Relaxed surfaces of Ta4O9 (C2/c)

Miller indices refer to the conventional cell with roughly a = 23.9 Å, b = 4.9 Å, c = 5.6 Å, beta = 109.8°. A slab's termination, or an adsorbate's site, needn't be the most stable one. Unless it was free, the lattice is the bulk crystal's, which may come from another functional.

A (31-1) slab (36 O and 16 Ta atoms), relaxed in RPBE with the first 22 atoms held:
52
Lattice="7.5596 0 0 0.299 11.8685 0 0 0 22.9917" pbc="T T F"
Ta 0.058 2.282 9.868
O 3.316 0.261 10.058
O 5.87 1.376 10.057
O 4.987 9.363 10.189
Ta 1.887 11.184 10.313
Ta 5.644 11.178 10.338
O 7.447 10.787 10.414
O 6.004 6.493 10.717
O 1.538 7.65 11.068
O 7.145 3.832 11.216
O 0.875 1.02 11.415
O 2.681 5.153 11.577
O 3.971 2.341 11.776
O 2.317 10.391 11.924
O 5.411 11.548 12.275
O 3.968 7.254 12.577
Ta 1.968 6.857 12.679
Ta 5.771 6.863 12.653
O 6.428 8.678 12.803
O 5.246 4.796 12.935
O 0.241 5.912 12.934
Ta 3.499 3.891 13.123
O 4.851 9.044 7.29
O 5.823 6.238 7.905
O 7.088 3.498 8.504
Ta 5.214 8.052 8.668
O 7.278 8.231 8.737
O 3.358 6.941 8.899
O 0.807 0.753 9.014
O 0.984 5.733 9.111
Ta 6.552 5.218 9.25
Ta 1.5 7.807 9.206
O 2.14 9.63 9.192
O 4.788 4.184 9.48
O 1.984 3.045 9.668
Ta 2.848 4.894 9.703
Ta 3.909 2.389 9.92
Ta 7.207 3.784 13.072
Ta 0.708 1.278 13.289
O 1.572 3.127 13.324
O 6.328 1.989 13.512
Ta 4.564 0.955 13.742
O 1.716 8.411 13.8
Ta 2.356 10.234 13.786
O 2.572 0.44 13.881
O 2.75 5.419 13.978
O 0.497 11.101 14.093
O 4.137 9.81 14.254
Ta 6.201 9.989 14.323
O 4.028 2.674 14.488
O 5.592 11.803 15.087
O 6.564 8.997 15.702

A (31-1) slab (36 O and 16 Ta atoms), relaxed in RPBE with the first 29 atoms held:
52
Lattice="7.5596 0 0 0.299 11.8685 0 0 0 22.9917" pbc="T T F"
O 4.851 9.044 6.04
O 5.823 6.238 6.655
O 7.088 3.498 7.254
Ta 5.214 8.052 7.418
O 7.278 8.231 7.487
O 3.358 6.941 7.649
O 0.807 0.753 7.764
O 0.984 5.733 7.861
O 2.14 9.63 7.942
Ta 6.552 5.218 8
Ta 1.5 7.807 7.956
O 4.788 4.184 8.23
O 1.984 3.045 8.418
Ta 2.848 4.894 8.453
Ta 0.058 2.282 8.618
Ta 3.909 2.389 8.67
O 3.316 0.261 8.808
O 5.87 1.376 8.807
O 4.987 9.363 8.939
Ta 1.887 11.184 9.063
Ta 5.644 11.178 9.088
O 7.447 10.787 9.164
O 6.004 6.493 9.467
O 1.538 7.65 9.818
O 7.145 3.832 9.966
O 0.875 1.02 10.165
O 2.681 5.153 10.327
O 3.971 2.341 10.526
O 2.317 10.391 10.674
O 5.341 11.551 10.925
Ta 5.776 6.799 11.342
O 3.959 7.244 11.361
Ta 1.977 6.88 11.63
Ta 7.222 3.822 11.837
O 0.187 5.92 11.841
O 5.349 4.92 12.009
Ta 0.698 1.318 12.055
O 1.597 3.182 12.101
Ta 3.403 4.065 12.09
O 6.335 8.466 12.074
O 6.3 2.032 12.182
Ta 4.543 1.057 12.37
O 2.56 0.489 12.6
O 1.692 8.456 12.62
Ta 2.331 10.318 12.555
O 0.481 11.124 12.899
O 2.681 5.562 12.958
O 4.065 9.863 13.169
O 4.014 2.728 13.262
Ta 6.121 10.026 13.324
O 5.247 0.046 13.746
O 6.477 9.334 14.868

A (31-1) slab with H added as an adsorbate (1 H, 36 O and 16 Ta atoms), relaxed in RPBE with the first 29 atoms held:
53
Lattice="7.5596 0 0 0.299 11.8685 0 0 0 22.9917" pbc="T T F"
O 4.851 9.044 6.04
O 5.823 6.238 6.655
O 7.088 3.498 7.254
Ta 5.214 8.052 7.418
O 7.278 8.231 7.487
O 3.358 6.941 7.649
O 0.807 0.753 7.764
O 0.984 5.733 7.861
O 2.14 9.63 7.942
Ta 6.552 5.218 8
Ta 1.5 7.807 7.956
O 4.788 4.184 8.23
O 1.984 3.045 8.418
Ta 2.848 4.894 8.453
Ta 0.058 2.282 8.618
Ta 3.909 2.389 8.67
O 3.316 0.261 8.808
O 5.87 1.376 8.807
O 4.987 9.363 8.939
Ta 1.887 11.184 9.063
Ta 5.644 11.178 9.088
O 7.447 10.787 9.164
O 6.004 6.493 9.467
O 1.538 7.65 9.818
O 7.145 3.832 9.966
O 0.875 1.02 10.165
O 2.681 5.153 10.327
O 3.971 2.341 10.526
O 2.317 10.391 10.674
O 5.367 11.556 10.912
Ta 5.798 6.783 11.338
O 3.982 7.229 11.369
Ta 1.998 6.862 11.628
Ta 7.231 3.807 11.831
O 0.212 5.901 11.839
Ta 0.714 1.264 12.029
O 5.359 4.894 12.007
O 6.435 8.443 11.964
O 1.598 3.159 12.122
Ta 3.424 4.033 12.094
O 6.328 2.013 12.213
Ta 4.548 1.014 12.389
O 2.597 0.456 12.52
O 0.413 11.18 12.617
O 1.752 8.41 12.679
Ta 2.511 10.204 12.706
O 2.698 5.541 12.942
O 4.264 9.789 13.011
Ta 6.351 10.061 13.18
O 4.023 2.701 13.268
O 5.266 0.005 13.736
H 2.127 10.654 14.395
O 6.776 9.362 14.701

A (31-1) slab with H added as an adsorbate (1 H, 36 O and 16 Ta atoms), relaxed in RPBE with the first 29 atoms held:
53
Lattice="7.5596 0 0 0.299 11.8685 0 0 0 22.9917" pbc="T T F"
O 4.851 9.044 6.04
O 5.823 6.238 6.655
O 7.088 3.498 7.254
Ta 5.214 8.052 7.418
O 7.278 8.231 7.487
O 3.358 6.941 7.649
O 0.807 0.753 7.764
O 0.984 5.733 7.861
O 2.14 9.63 7.942
Ta 6.552 5.218 8
Ta 1.5 7.807 7.956
O 4.788 4.184 8.23
O 1.984 3.045 8.418
Ta 2.848 4.894 8.453
Ta 0.058 2.282 8.618
Ta 3.909 2.389 8.67
O 3.316 0.261 8.808
O 5.87 1.376 8.807
O 4.987 9.363 8.939
Ta 1.887 11.184 9.063
Ta 5.644 11.178 9.088
O 7.447 10.787 9.164
O 6.004 6.493 9.467
O 1.538 7.65 9.818
O 7.145 3.832 9.966
O 0.875 1.02 10.165
O 2.681 5.153 10.327
O 3.971 2.341 10.526
O 2.317 10.391 10.674
O 5.314 11.491 10.913
Ta 5.796 6.777 11.349
O 3.974 7.221 11.376
Ta 1.991 6.866 11.627
O 0.202 5.917 11.836
O 6.272 1.975 11.879
O 1.652 3.165 11.869
Ta 7.249 3.787 11.888
Ta 3.427 4.047 12.045
O 5.355 4.9 11.998
Ta 0.705 1.357 12.097
O 6.343 8.448 12.087
Ta 4.573 1.046 12.323
O 2.586 0.485 12.564
O 1.718 8.451 12.614
Ta 2.329 10.32 12.555
O 2.682 5.517 12.937
O 0.501 11.084 12.909
O 4.041 2.714 13.22
O 4.069 9.878 13.19
Ta 6.11 10.007 13.333
H 0.133 2.693 13.575
O 5.303 0.065 13.701
O 6.451 9.326 14.882
